Relaxed crystal structures

DyHf4N6 (Cmcm), relaxed in r2SCAN:
{"group": "Cmcm", "cell": {"a": 3.166, "b": 10.581, "c": 16.265}, "sites": [["Dy", "4c", 0, 0.1475, 0.25], ["Hf", "8f", 0, 0.1068, 0.6381], ["Hf", "8f", 0, 0.3694, 0.5481], ["N", "4a", 0, 0, 0], ["N", "4c", 0, 0.8086, 0.25], ["N", "8f", 0, 0.2708, 0.0817], ["N", "8f", 0, 0.4658, 0.6589]]}

DyHf4N6 (C2/m), relaxed in r2SCAN:
{"group": "C2/m", "cell": {"a": 5.574, "b": 9.806, "c": 5.543, "beta": 109.63}, "sites": [["Dy", "2c", 0, 0, 0.5], ["Hf", "4g", 0, 0.1683, 0], ["Hf", "4h", 0, 0.6605, 0.5], ["N", "4i", 0.2482, 0, 0.2497], ["N", "8j", 0.2594, 0.3143, 0.2558]]}

DyHf4O2N4 (Cmcm), relaxed in r2SCAN:
{"group": "Cmcm", "cell": {"a": 3.17, "b": 10.434, "c": 16.291}, "sites": [["Dy", "4c", 0, 0.158, 0.25], ["Hf", "8f", 0, 0.0934, 0.6374], ["Hf", "8f", 0, 0.3684, 0.5421], ["N", "4a", 0, 0, 0], ["N", "4c", 0, 0.8196, 0.25], ["O", "8f", 0, 0.2694, 0.0942], ["N", "8f", 0, 0.4576, 0.6594]]}
